Relaxed surfaces of CdCuAlTe3 (I-42d)

Miller indices refer to the conventional cell with roughly a = 6.2 Å, c = 37.3 Å. A slab's termination, or an adsorbate's site, needn't be the most stable one. Unless it was free, the lattice is the bulk crystal's, which may come from another functional.

A (110) slab (12 Al, 12 Cd, 12 Cu and 36 Te atoms), relaxed in r2SCAN:
72
Lattice="8.7431 0 0 -4.3715 18.7269 0 0 0 25.3802" pbc="T T F"
Te 4.227 4.63 6.927
Te 0.013 11.258 6.872
Te 4.355 16.958 6.906
Te -0.012 16.917 6.956
Te 4.38 11.176 7.187
Te -0.077 4.706 7.253
Cd 2.048 9.745 7.796
Cd -2.029 9.764 7.829
Al -2.221 15.883 7.787
Cu 2.203 15.913 7.798
Cu 2.149 3.577 7.906
Al 6.333 3.753 8.021
Cu 4.561 5.772 9.194
Cu 0.031 12.355 9.2
Cd -0.017 18.585 9.218
Cd 4.311 18.578 9.21
Al 0.107 6.122 9.441
Te 2.373 7.478 9.357
Te 6.575 7.491 9.438
Al 4.355 12.54 9.399
Te 2.117 13.969 9.431
Te 2.149 1.62 9.5
Te 6.51 1.648 9.524
Te -2.108 13.925 9.487
Te 4.396 4.598 11.543
Te 0.008 11.032 11.471
Te -0.014 16.919 11.543
Te 4.387 16.886 11.527
Cu 6.576 3.17 11.63
Cd 2.227 9.256 11.598
Te 4.393 11.083 11.607
Al 2.176 15.444 11.626
Cu -2.166 15.454 11.583
Al 2.183 3.095 11.681
Te -0.007 4.632 11.659
Cd 6.551 9.269 11.666
Al -0.003 12.459 13.7
Cu 4.39 12.534 13.75
Te -2.193 13.996 13.721
Cd 4.365 18.633 13.714
Te 6.579 1.719 13.774
Cu 0.02 6.091 13.797
Al 4.362 6.081 13.755
Te 2.172 7.555 13.837
Te 2.21 13.961 13.837
Cd 0.041 18.619 13.783
Te 2.194 1.668 13.909
Te 6.573 7.522 13.853
Te 0.078 4.562 15.894
Te 4.303 4.605 15.95
Te -0.037 10.983 15.88
Te 4.324 11.012 15.856
Al -2.078 15.485 15.939
Te 4.39 16.855 15.943
Al 6.541 3.177 15.981
Te 0.188 16.841 16.024
Cu 2.216 2.991 16.18
Cd 2.169 9.221 16.162
Cd 6.497 9.214 16.171
Cu 2.375 15.135 16.187
Al 4.147 13.117 17.359
Cu -0.037 12.94 17.474
Cd 0.157 0.4 17.551
Cd 4.234 0.382 17.584
Al -0.035 6.519 17.593
Cu 4.388 6.549 17.582
Te -2.263 14.069 18.127
Te 6.566 1.812 18.194
Te 2.174 7.554 18.424
Te 2.199 1.894 18.508
Te 6.541 7.594 18.474
Te 2.042 13.994 18.454

A (105) slab (12 Al, 12 Cd, 12 Cu and 36 Te atoms), relaxed in r2SCAN with the first 29 atoms held:
72
Lattice="6.1823 0 0 -3.0911 24.2812 0 0 0 28.4269" pbc="T T F"
Cd 3.091 12.476 11.629
Te -1.531 14.814 11.587
Te 4.612 10.112 11.701
Cu 3.091 8.018 11.958
Te 4.586 5.913 12.225
Cu 3.091 3.808 12.491
Te 4.612 1.715 12.749
Cd 0 23.632 12.821
Te 1.56 21.294 12.862
Al 0 19.187 13.159
Te 1.546 17.038 13.456
Cu 0 14.965 13.683
Te 1.531 12.878 13.933
Cd 0 10.508 14.013
Te 1.571 8.163 14.062
Al 0 6.062 14.351
Te 1.596 3.946 14.609
Al 0 1.829 14.866
Cd 3.091 21.665 15.205
Te -1.52 24.01 15.155
Te -1.56 19.294 15.285
Cu 3.091 17.208 15.534
Te -1.546 15.135 15.762
Al 3.091 12.986 16.058
Cd 3.091 8.54 16.397
Te 4.651 10.879 16.355
Te 4.612 6.177 16.469
Cu 3.091 4.083 16.726
Te 4.586 1.978 16.993
Te 4.905 9.709 7.224
Te 4.896 5.641 7.788
Te 4.608 0.918 7.99
Cu 3.21 11.12 8.184
Cu 3.622 7.792 8.294
Te 1.63 20.966 8.43
Cd 3.52 3.423 8.588
Te 1.949 16.938 8.917
Al 0.429 23.095 9.029
Te 1.369 12.177 9.363
Al -0.105 9.938 9.509
Cu 0.556 18.972 9.533
Cd 0.429 14.827 9.662
Te 1.614 7.908 9.85
Al -0.022 5.825 10.047
Cd -0.037 1.347 10.363
Te 1.514 3.684 10.443
Te -1.65 23.207 10.557
Cu 2.936 21.077 10.654
Te -1.518 19.108 11
Al 3.108 16.968 11.26
Cu -0.068 24.223 17.295
Te 1.426 22.065 17.469
Te 1.501 17.337 17.571
Cd -0.06 19.658 17.679
Al -0.018 15.181 17.973
Te 1.562 13.069 18.222
Cu -0.151 11.086 18.565
Te 1.44 8.962 18.66
Te 1.536 4.193 18.783
Cd -0.018 6.522 18.862
Al -2.7 22.179 19.001
Al -0.051 2.076 19.204
Cd 3.531 17.53 19.42
Te 1.678 0.039 19.504
Cu 3.625 13.245 19.701
Te -1.608 20.086 20.046
Al 3.525 9.088 20.182
Te -1.235 15.343 20.266
Cd 3.564 4.407 20.661
Te 4.709 11.238 20.775
Te 4.599 6.969 21.206
Te 4.884 2.17 21.413

A (106) slab (20 Al, 20 Cd, 20 Cu and 60 Te atoms), relaxed in r2SCAN:
120
Lattice="6.1823 0 0 0 52.7137 0 0 0 23.5058" pbc="T T F"
Te 4.528 21.881 6.801
Te 4.447 35.117 6.791
Te 4.527 8.538 7.131
Te 4.827 39.809 7.06
Te 4.711 26.6 7.159
Te 4.43 48.115 7.192
Te 4.642 4.283 7.277
Te 4.845 13.312 7.318
Te 4.584 17.543 7.294
Te 4.628 30.81 7.297
Te 4.639 43.919 7.268
Te 4.86 0.169 7.385
Cd 3.411 24.167 7.735
Cd 3.42 37.492 7.705
Cu 3.519 19.782 7.776
Cu 3.464 33.03 7.783
Cd 3.482 11.013 7.937
Cu 3.548 15.375 8.017
Cd 3.44 50.651 8.045
Cu 3.526 2.202 8.149
Al 3.446 6.367 8.05
Al 3.486 28.608 8.081
Al 3.378 45.975 8.15
Al 4.015 41.699 8.622
Cd 5.934 35.287 9.112
Cd 5.915 21.956 9.204
Te 1.435 19.69 9.253
Te 1.406 32.99 9.255
Al 6.061 17.53 9.396
Cu 5.932 26.465 9.45
Cu 5.907 4.268 9.527
Cd 6.11 8.801 9.503
Al 6.128 30.827 9.453
Te 1.278 37.686 9.509
Cu 5.785 39.898 9.467
Cd 6.094 48.315 9.517
Te 1.454 2.264 9.622
Te 1.378 6.363 9.59
Al 6.115 13.312 9.587
Te 1.538 15.421 9.557
Te 1.339 24.389 9.569
Te 1.365 28.564 9.556
Te 1.531 41.733 9.648
Cu 5.795 43.543 9.565
Te 1.305 45.837 9.645
Al 6.065 0.142 9.693
Te 1.469 11.141 9.802
Te 1.406 50.647 9.893
Cu 3.027 28.593 11.545
Cu 3.073 15.4 11.648
Te 4.574 17.524 11.625
Cd 2.981 19.854 11.566
Te 4.502 26.462 11.631
Te 4.544 30.724 11.594
Cd 2.989 33.084 11.552
Al 2.85 37.486 11.593
Te 4.556 22.214 11.738
Al 2.92 24.275 11.679
Te 4.551 35.449 11.668
Al 2.92 2.21 11.826
Te 4.556 4.271 11.767
Te 4.537 13.242 11.753
Te 4.516 39.599 11.753
Te 4.551 43.749 11.837
Te 4.502 0.022 11.875
Cd 2.981 6.63 11.94
Te 4.574 8.96 11.881
Cu 3.073 11.084 11.858
Al 2.85 41.712 11.913
Te 4.544 48.474 11.912
Cd 2.989 46.114 11.953
Cu 3.027 50.604 11.961
Te 1.406 28.551 13.612
Te 1.469 15.343 13.704
Al 6.065 26.342 13.813
Te 1.339 2.095 13.937
Te 1.538 11.063 13.948
Al 6.115 13.172 13.918
Te 1.378 20.121 13.916
Te 1.454 24.221 13.884
Te 1.305 33.361 13.861
Cu 5.795 35.655 13.941
Te 1.531 37.465 13.857
Te 1.365 50.634 13.95
Cd 6.11 17.683 14.003
Cu 5.907 22.216 13.979
Cd 6.094 30.883 13.988
Cu 5.785 39.3 14.038
Te 1.278 41.512 13.997
Cu 5.932 0.019 14.056
Al 6.061 8.954 14.11
Al 6.128 48.371 14.052
Cd 5.915 4.528 14.301
Te 1.435 6.794 14.252
Te 1.406 46.208 14.25
Cd 5.934 43.911 14.394
Al 4.015 37.499 14.884
Cu 3.526 24.282 15.357
Al 3.378 33.223 15.355
Al 3.486 50.59 15.425
Cu 3.548 11.11 15.489
Al 3.446 20.117 15.455
Cd 3.44 28.547 15.461
Cd 3.482 15.472 15.569
Cu 3.519 6.702 15.73
Cu 3.464 46.168 15.723
Cd 3.411 2.317 15.77
Cd 3.42 41.706 15.801
Te 4.86 26.315 16.121
Te 4.584 8.941 16.212
Te 4.845 13.172 16.188
Te 4.642 22.201 16.229
Te 4.639 35.278 16.237
Te 4.628 48.388 16.208
Te 4.43 31.083 16.313
Te 4.711 52.598 16.347
Te 4.527 17.946 16.375
Te 4.827 39.389 16.446
Te 4.528 4.603 16.705
Te 4.447 44.081 16.714

A (001) slab (4 Al, 4 Cd, 4 Cu and 12 Te atoms), relaxed in r2SCAN with the first 14 atoms held:
24
Lattice="6.1823 0 0 0 6.1823 0 0 0 33.1069" pbc="T T F"
Te 1.495 1.546 11.872
Te 4.687 4.637 11.872
Cu 0 0 13.326
Al 3.091 3.091 13.34
Te 4.662 1.531 14.776
Te 1.52 4.651 14.776
Cd 3.091 0 16.553
Cd 0 3.091 16.553
Te 1.56 1.571 18.331
Te 4.622 4.612 18.331
Al 0 0 19.767
Cu 3.091 3.091 19.781
Te 4.637 1.596 21.235
Te 1.546 4.586 21.235
Cd 0 0 8.559
Te 4.33 1.795 8.877
Te 1.852 4.387 8.877
Cu 0 3.091 10.317
Al 3.091 0 10.411
Al 3.091 0 22.701
Cu 0 3.091 22.806
Te 1.877 1.807 24.234
Te 4.305 4.375 24.234
Cd 0 0 24.334
